Relaxed point defects in MgIn2SnAs4 (I-42m)

Each is one defect in a periodic cell, named by the atoms that it adds and removes. Nearby atoms may have rearranged, and its site needn't be the most stable one. Unless it was free, the lattice is the bulk crystal's, which may come from another functional.

La in place of one Mg atom (As24In12LaMg5Sn6, charge -1), loosely relaxed in r2SCAN+rVV10:
48
Lattice="3.0373 -9.112 -6.0099 3.0373 9.112 -6.0099 9.112 -3.0373 6.0099" pbc="T T T"
In 6.068 -3.123 -9.007
As 7.669 -1.541 -7.598
As 4.597 1.5 -7.49
As 4.463 -4.453 -7.383
Sn 6.212 -0.014 -6.088
Mg 9.051 3.033 -6.069
Mg 3.139 3.112 -6.079
Mg 9.07 -3.084 -6.043
Sn 12.15 -0.128 -6.04
Sn 6.032 -5.984 -5.947
Mg 2.948 -2.944 -5.825
Sn 5.946 6.194 -5.753
As 13.7 -4.602 -4.572
As 10.609 -1.615 -4.55
As 4.615 -1.386 -4.602
As 4.528 -7.503 -4.465
As 7.531 -4.455 -4.452
As 7.636 1.531 -4.523
As 4.591 4.378 -4.372
In 2.984 0.238 -3.298
In 6.149 -9.067 -3.059
In 12.192 -3.057 -3.009
In 9.164 -0.001 -3.045
In 9.052 -6.004 -2.943
In 2.98 -5.943 -2.939
In 5.925 -2.974 -2.928
In 6.04 2.837 -2.868
In 9.175 6.026 -2.83
As 2.09 -2.065 -2.495
As 7.553 -1.42 -1.522
As 10.68 1.563 -1.523
As 7.602 -7.607 -1.423
As 10.626 -4.509 -1.43
As 7.578 4.448 -1.414
As 10.795 -10.766 -1.327
As 4.462 -4.481 -1.334
As 4.388 1.407 -1.348
La 0.728 -0.558 -0.388
Sn 9.063 -2.929 -0.042
Mg 6.04 -0.044 0.078
Sn 9.097 2.939 0.06
As 7.427 -4.439 1.327
As 10.522 -1.253 1.345
As 10.517 -7.648 1.421
As 7.497 1.522 1.564
As 4.714 -1.563 1.652
In 8.904 -6.014 2.743
In 9.043 0.048 3.111

La in place of one Mg atom (As24In12LaMg5Sn6, charge -3), loosely relaxed in r2SCAN+rVV10:
48
Lattice="3.0373 -9.112 -6.0099 3.0373 9.112 -6.0099 9.112 -3.0373 6.0099" pbc="T T T"
In 5.98 -2.523 -9.347
In 5.761 2.121 -9.277
In 9.161 -0.292 -8.697
As 4.492 -4.17 -7.952
As 7.491 -1.709 -7.303
As 4.373 1.499 -7.17
Sn 5.748 -5.767 -6.213
Mg 9.24 -3.079 -5.987
Sn 6.039 -0.049 -5.906
La 4.212 -8.486 -5.832
As 7.566 -4.519 -4.674
As 13.955 -3.513 -4.605
As 4.515 -1.639 -4.524
As 10.649 -1.486 -4.52
As 7.52 1.585 -4.508
As 4.477 4.751 -4.536
As 5.32 -7.09 -3.52
In 8.954 -6.206 -3.182
In 2.976 -0.065 -3.097
In 12.203 2.81 -3.112
In 6.016 -3.221 -2.971
In 9.047 0.009 -3.024
In 5.958 3.144 -2.974
In 12.043 -2.999 -2.846
As 4.425 -4.84 -1.655
As 1.517 -1.702 -1.558
As 10.834 -10.687 -1.497
As 10.488 -4.681 -1.549
As 7.479 -1.539 -1.517
As 10.575 1.503 -1.519
As 4.367 1.572 -1.513
As 7.661 4.535 -1.483
As 7.712 -7.734 -1.393
Mg 6.03 -6.166 -0.156
Mg 12.128 -6.13 -0.111
Sn 3.178 -3.165 -0.105
Sn 9.035 -3.075 -0.062
Mg 5.905 0.02 -0.084
Sn 9.307 -9.182 0.011
Mg 12.028 0.145 0.119
Sn 9.348 3.223 0.178
As 7.485 1.537 1.238
As 7.594 -4.697 1.415
As 10.885 -7.801 1.539
As 4.544 -1.541 1.505
As 10.521 -1.527 1.454
In 8.953 0.143 2.878
In 6.169 -3.086 2.993

La in place of one Mg atom (As24In12LaMg5Sn6, charge -2, atomic moments summing to 0.4 μB), loosely relaxed in r2SCAN+rVV10:
48
Lattice="3.0373 -9.112 -6.0099 3.0373 9.112 -6.0099 9.112 -3.0373 6.0099" pbc="T T T"
In 6.08 -3.153 -8.978
As 7.686 -1.548 -7.582
As 4.619 1.491 -7.488
As 4.46 -4.451 -7.346
Sn 12.11 -0.166 -6.081
Sn 6.222 -0.025 -6.063
Mg 3.165 3.11 -6.078
Sn 6.034 -6.012 -5.953
Mg 9.089 -3.084 -6.026
Mg 2.938 -2.939 -5.762
Sn 5.903 6.18 -5.809
As 4.567 -1.325 -4.559
As 4.503 -7.544 -4.512
As 13.746 -4.61 -4.545
As 7.512 -4.449 -4.458
As 10.617 -1.644 -4.505
As 7.683 1.52 -4.519
As 4.611 4.361 -4.355
In 2.885 0.302 -3.212
In 6.13 -9.061 -3.076
In 2.96 -5.971 -2.997
In 12.217 -3.097 -2.987
In 9.18 -0.023 -3.005
In 9.045 -5.982 -2.946
In 5.891 -2.964 -2.941
In 6.103 2.847 -2.864
In 9.188 6.09 -2.841
As 2.139 -2.114 -2.57
As 7.519 -1.42 -1.513
As 10.703 1.568 -1.509
As 7.579 -7.586 -1.448
As 4.423 -4.502 -1.37
As 10.626 -4.522 -1.403
As 4.446 1.429 -1.353
As 7.62 4.487 -1.418
As 10.843 -10.767 -1.322
La 0.719 -0.605 -0.476
Mg 6.005 -6.056 -0.074
Sn 9.053 -2.924 -0.046
Mg 6.046 -0.027 0.108
Sn 9.12 2.965 0.067
As 7.423 -4.43 1.332
As 10.499 -1.212 1.314
As 10.474 -7.676 1.39
As 4.672 -1.568 1.618
As 7.508 1.55 1.572
In 8.904 -6.007 2.74
In 9.04 0.06 3.131

La in place of one Mg atom (As24In12LaMg5Sn6, atomic moments summing to 0.5 μB), loosely relaxed in r2SCAN+rVV10:
48
Lattice="3.0373 -9.112 -6.0099 3.0373 9.112 -6.0099 9.112 -3.0373 6.0099" pbc="T T T"
In 6.051 -3.076 -9.013
In 6.013 3.146 -8.955
As 7.641 -1.527 -7.573
As 4.581 1.507 -7.483
As 4.49 -4.474 -7.421
Sn 6.164 -0.014 -6.063
Mg 3.081 3.057 -6.055
Sn 6.073 -5.96 -5.969
Mg 9.083 -3.046 -6.037
Sn 12.163 -0.103 -6.021
Mg 9.13 2.962 -6.014
Mg 2.984 -2.974 -5.891
Sn 6.046 6.076 -5.913
As 4.592 -1.426 -4.567
As 4.548 -7.46 -4.487
As 13.631 -4.585 -4.543
As 7.567 -4.451 -4.467
As 10.603 -1.574 -4.538
As 7.61 1.522 -4.516
As 4.542 4.461 -4.457
In 3.059 0.216 -3.191
In 11.955 3.028 -3.164
In 6.1 -9.061 -3.045
In 9.064 -6.012 -2.96
In 12.148 -3.027 -2.985
In 9.12 -0.013 -3.022
In 5.972 -2.992 -2.937
In 6.056 2.955 -2.944
In 9.104 6.071 -2.93
As 2.09 -2.072 -2.319
As 7.624 -7.631 -1.456
As 7.564 -1.464 -1.481
As 10.63 1.524 -1.478
As 10.726 -10.738 -1.398
As 4.578 -4.595 -1.375
As 10.626 -4.53 -1.433
As 4.48 1.503 -1.384
As 7.57 4.513 -1.445
La 0.607 -0.501 -0.291
Sn 9.079 -2.982 -0.013
Mg 6.061 -0.006 0.036
Sn 9.063 2.974 0.035
As 10.545 -7.618 1.441
As 7.478 -4.486 1.398
As 10.545 -1.352 1.415
As 4.615 -1.514 1.538
As 7.509 1.529 1.545
In 9.053 0.047 3.083

La in place of one Mg atom (As64In32LaMg15Sn16, charge +1), relaxed in r2SCAN+rVV10:
128
Lattice="0 -12.1493 -12.0198 -12.1493 0 -12.0198 12.1493 0 -12.0198" pbc="T T T"
As -1.522 -10.624 -31.528
Mg 3.029 -9.118 -30.048
As -4.542 -10.628 -28.58
As 1.523 -10.627 -28.571
As -1.523 -7.602 -28.578
In 3.035 -6.089 -27.051
In -3.035 -12.147 -27.044
In -0.003 -9.113 -27.045
In 6.06 -9.111 -27.049
As -7.568 -10.628 -25.513
As -1.51 -10.639 -25.517
As 4.56 -10.635 -25.518
As -4.558 -7.592 -25.523
As 1.509 -7.588 -25.518
As -1.523 -4.577 -25.513
Mg -0.001 -12.147 -24.034
Mg 6.059 -12.145 -24.033
Sn -3.036 -9.115 -24.043
Sn 3.033 -9.113 -24.041
Mg -0.004 -6.087 -24.037
Mg 6.074 -6.072 -24.008
As -4.557 -10.635 -22.562
As 1.513 -10.635 -22.563
As 7.574 -10.621 -22.573
As -1.515 -7.594 -22.564
As 4.556 -7.594 -22.562
As 1.527 -4.577 -22.576
As -7.531 -7.535 -22.541
As -4.612 -4.609 -22.543
As -10.467 -10.465 -22.422
As -1.68 -1.68 -22.425
In 3.036 -12.146 -21.036
In 9.054 -12.116 -20.994
In -6.051 -9.109 -21.028
In 0.002 -9.113 -21.036
In 6.062 -9.106 -21.025
In 12.12 -9.049 -20.993
In -3.035 -6.088 -21.034
In 3.043 -6.087 -21.027
In 0.034 -3.096 -20.998
In 3.101 -0.028 -20.996
As -7.584 -10.616 -19.497
As -1.527 -10.622 -19.508
As 4.545 -10.624 -19.502
As -10.619 -7.582 -19.497
As -4.537 -7.602 -19.49
As 1.525 -7.604 -19.505
As 7.599 -7.598 -19.51
As -1.527 -4.561 -19.499
As -7.606 -4.54 -19.488
As 4.547 -4.549 -19.509
As -4.562 -1.528 -19.499
As 1.524 -1.52 -19.513
Sn -0.002 -12.148 -18.042
Sn 6.08 -12.141 -18.036
Mg -3.027 -9.116 -18.018
Mg 3.039 -9.108 -18.025
Mg 9.109 -9.107 -18.029
Sn -6.072 -6.073 -18.031
Sn 0.01 -6.069 -18.037
Sn 6.074 -6.073 -18.034
Sn 12.14 -6.078 -18.036
Mg -3.027 -3.027 -18.03
Mg 3.038 -3.036 -18.03
Mg 9.106 -3.036 -18.025
Sn 0.002 0.001 -18.022
Sn 6.071 -0.005 -18.034
As -4.574 -10.62 -16.571
As 1.522 -10.631 -16.553
As -7.603 -7.601 -16.568
As -1.52 -7.574 -16.569
As 4.553 -7.596 -16.554
As -10.625 -4.574 -16.572
As 7.596 -4.552 -16.555
As -4.54 -4.547 -16.568
As 1.524 -4.544 -16.56
As -7.572 -1.527 -16.572
As -1.519 -1.522 -16.551
As 4.544 -1.519 -16.56
In 3.105 -12.123 -15.077
In 0.036 -9.046 -15.075
In 12.117 -3.102 -15.079
In 9.046 -0.024 -15.075
In 6.089 -9.108 -15.04
In -3.032 -6.061 -15.028
In 3.044 -6.061 -15.038
In 9.105 -6.086 -15.039
In -6.055 -3.037 -15.031
In 0.007 -3.036 -15.023
In 6.062 -3.04 -15.04
In 3.037 -0.001 -15.023
As -1.678 -10.464 -13.652
As -10.471 -1.681 -13.654
As 1.524 -7.567 -13.489
As -4.612 -7.535 -13.52
As -7.537 -4.612 -13.525
As -1.507 -4.56 -13.497
As 4.557 -4.553 -13.504
As -4.559 -1.511 -13.497
As 1.51 -1.507 -13.494
As 7.566 -1.515 -13.492
Mg 6.076 -6.071 -12.054
La 0.002 -12.144 -12.019
Sn -3.115 -9.031 -12.02
Sn 3.123 -9.03 -12.031
Mg 0.003 -6.059 -12.013
Sn -9.034 -3.115 -12.025
Sn 9.03 -3.113 -12.034
Sn -3.032 -3.034 -12.021
Sn 3.036 -3.032 -12.022
Mg -6.061 0 -12.016
As -1.525 -7.571 -10.552
As -7.573 -1.527 -10.556
As -4.555 -4.554 -10.542
As 1.517 -4.555 -10.541
As -1.511 -1.513 -10.543
As 4.558 -1.513 -10.541
In -3.043 -6.06 -9.005
In 3.041 -6.056 -9.011
In -6.064 -3.042 -9.007
In -0.001 -3.036 -9.015
In 6.058 -3.036 -9.01
In -3.035 -0.002 -9.017
As -1.526 -4.542 -7.482
As -4.547 -1.522 -7.485
As 1.525 -1.523 -7.488
Mg 3.028 -3.028 -5.999
As -1.523 -1.517 -4.534

La in place of one Mg atom (As24In12LaMg5Sn6, atomic moments summing to 0.5 μB), relaxed in HSE06:
48
Lattice="3.0373 -9.112 -6.0099 3.0373 9.112 -6.0099 9.112 -3.0373 6.0099" pbc="T T T"
In 6.064 -3.101 -9
As 7.632 -1.524 -7.567
As 4.585 1.509 -7.489
As 4.516 -4.512 -7.415
Sn 6.152 -0.015 -6.064
Mg 3.063 3.059 -6.06
Sn 6.098 -5.993 -5.967
Mg 9.096 -3.035 -6.03
Sn 12.16 -0.069 -6.022
Mg 9.088 3.001 -6.035
Mg 2.993 -2.984 -5.919
Sn 6.017 6.113 -5.909
As 4.595 -1.441 -4.574
As 13.596 -4.634 -4.498
As 7.581 -4.465 -4.478
As 10.626 -1.557 -4.539
As 7.609 1.509 -4.529
As 4.545 4.463 -4.471
As 4.609 -7.467 -4.448
In 3.079 0.194 -3.191
In 11.982 2.993 -3.186
In 6.139 -9.081 -3.016
In 9.08 -6.028 -2.977
In 5.98 -3.005 -2.951
In 12.146 -3.028 -2.981
In 9.116 -0.021 -3.026
In 6.073 2.97 -2.964
In 3.002 -5.98 -2.947
In 9.124 6.065 -2.945
As 1.967 -1.953 -2.186
As 7.57 -1.488 -1.489
As 10.615 1.526 -1.491
As 7.583 4.526 -1.455
As 10.696 -10.683 -1.422
As 7.622 -7.603 -1.443
As 4.537 -4.546 -1.379
As 10.62 -4.533 -1.442
As 4.51 1.509 -1.412
La 0.488 -0.426 -0.211
Sn 9.077 -3.002 -0.011
Mg 6.053 -0.026 0.023
Sn 9.054 2.974 0.022
As 10.578 -7.634 1.441
As 7.491 -4.506 1.401
As 10.555 -1.386 1.409
As 4.618 -1.527 1.54
As 7.517 1.51 1.521
In 9.079 0.049 3.051

La in place of one Mg atom (As24In12LaMg5Sn6, charge -1), relaxed in HSE06:
48
Lattice="3.0373 -9.112 -6.0099 3.0373 9.112 -6.0099 9.112 -3.0373 6.0099" pbc="T T T"
In 6.068 -3.141 -8.998
As 7.66 -1.541 -7.592
As 4.607 1.496 -7.489
As 4.475 -4.478 -7.369
Sn 6.207 -0.016 -6.08
Mg 3.128 3.111 -6.08
Mg 9.078 -3.075 -6.03
Sn 12.157 -0.113 -6.034
Sn 6.046 -6.006 -5.943
Mg 2.949 -2.94 -5.824
Sn 5.894 6.21 -5.753
As 13.715 -4.61 -4.565
As 4.614 -1.382 -4.588
As 4.543 -7.523 -4.472
As 7.529 -4.463 -4.451
As 10.633 -1.608 -4.543
As 7.641 1.518 -4.524
As 4.59 4.372 -4.367
In 2.986 0.244 -3.298
In 6.159 -9.078 -3.048
In 12.208 -3.067 -3.009
In 9.164 -0.014 -3.036
In 2.997 -5.959 -2.945
In 9.061 -6.011 -2.95
In 5.922 -2.978 -2.923
In 6.063 2.853 -2.874
In 9.171 6.041 -2.861
As 2.06 -2.022 -2.468
As 7.56 -1.441 -1.513
As 10.666 1.568 -1.524
As 7.606 -7.604 -1.419
As 10.625 -4.507 -1.434
As 4.409 1.421 -1.368
As 7.595 4.468 -1.417
As 10.77 -10.748 -1.337
As 4.422 -4.454 -1.333
La 0.688 -0.54 -0.401
Mg 5.987 -6.063 -0.075
Sn 9.063 -2.948 -0.031
Mg 6.041 -0.044 0.071
Sn 9.106 2.958 0.058
As 7.428 -4.457 1.33
As 10.515 -1.261 1.339
As 10.531 -7.654 1.434
As 7.514 1.525 1.55
As 4.689 -1.569 1.626
In 8.916 -6.025 2.742
In 9.047 0.047 3.105

La in place of one Mg atom (As24In12LaMg5Sn6, charge -3), relaxed in HSE06:
48
Lattice="3.0373 -9.112 -6.0099 3.0373 9.112 -6.0099 9.112 -3.0373 6.0099" pbc="T T T"
In 5.991 -2.518 -9.338
In 5.772 2.132 -9.238
In 9.155 -0.265 -8.724
As 4.517 -4.182 -7.945
As 7.508 -1.697 -7.319
As 4.369 1.472 -7.159
Sn 5.77 -5.819 -6.245
Mg 9.217 -3.113 -5.99
La 4.095 -8.471 -5.862
Sn 6.051 -0.064 -5.909
As 7.535 -4.552 -4.671
As 13.939 -3.501 -4.573
As 4.521 -1.637 -4.525
As 10.641 -1.504 -4.529
As 7.533 1.57 -4.528
As 4.483 4.754 -4.538
As 5.313 -7.082 -3.57
In 8.956 -6.206 -3.173
In 3.009 -0.046 -3.094
In 12.213 2.832 -3.082
In 6.008 -3.222 -2.975
In 9.059 0.005 -3.033
In 5.982 3.139 -3.002
In 12.023 -2.996 -2.835
As 4.404 -4.812 -1.645
As 1.572 -1.685 -1.55
As 10.784 -10.647 -1.497
As 10.481 -4.684 -1.537
As 7.499 -1.551 -1.529
As 10.573 1.508 -1.521
As 4.413 1.58 -1.538
As 7.662 4.519 -1.49
As 7.699 -7.724 -1.401
Mg 6.027 -6.146 -0.163
Mg 12.135 -6.145 -0.11
Sn 3.184 -3.149 -0.078
Sn 9.04 -3.071 -0.057
Mg 5.922 0.012 -0.09
Sn 9.275 -9.168 0.029
Mg 12.026 0.146 0.117
Sn 9.337 3.21 0.182
As 7.488 1.533 1.252
As 7.608 -4.686 1.426
As 4.56 -1.547 1.509
As 10.523 -1.533 1.463
As 10.87 -7.809 1.551
In 8.968 0.15 2.884
In 6.159 -3.093 2.998

La in place of one Mg atom (As24In12LaMg5Sn6, charge -2, atomic moments summing to 0.4 μB), loosely relaxed in HSE06:
48
Lattice="3.0373 -9.112 -6.0099 3.0373 9.112 -6.0099 9.112 -3.0373 6.0099" pbc="T T T"
In 6.073 -3.145 -8.982
As 7.675 -1.537 -7.581
As 4.628 1.491 -7.494
As 4.473 -4.464 -7.337
Sn 12.136 -0.164 -6.079
Sn 6.211 -0.023 -6.056
Mg 3.159 3.112 -6.08
Mg 9.092 -3.078 -6.023
Sn 6.025 -6.038 -5.937
Mg 2.931 -2.934 -5.757
Sn 5.883 6.207 -5.805
As 13.758 -4.592 -4.557
As 4.568 -1.322 -4.55
As 4.496 -7.588 -4.529
As 7.511 -4.455 -4.464
As 10.637 -1.634 -4.51
As 7.676 1.517 -4.521
As 4.61 4.374 -4.356
In 2.886 0.301 -3.208
In 6.14 -9.062 -3.072
In 2.987 -5.985 -3.005
In 9.048 -5.992 -2.954
In 12.225 -3.101 -2.992
In 9.175 -0.031 -3.009
In 5.892 -2.965 -2.94
In 6.106 2.863 -2.869
In 9.207 6.09 -2.846
As 2.119 -2.093 -2.562
As 7.526 -1.432 -1.501
As 10.68 1.573 -1.511
As 7.592 -7.596 -1.435
As 4.397 -4.475 -1.367
As 10.617 -4.514 -1.411
As 4.449 1.442 -1.363
As 7.634 4.496 -1.42
As 10.848 -10.771 -1.312
La 0.692 -0.613 -0.495
Mg 5.988 -6.051 -0.092
Sn 9.053 -2.936 -0.028
Mg 6.034 -0.032 0.109
Sn 9.13 2.985 0.076
As 7.416 -4.442 1.33
As 10.498 -1.218 1.316
As 10.481 -7.682 1.41
As 4.667 -1.581 1.626
As 7.524 1.545 1.559
In 8.907 -6.009 2.739
In 9.045 0.052 3.134
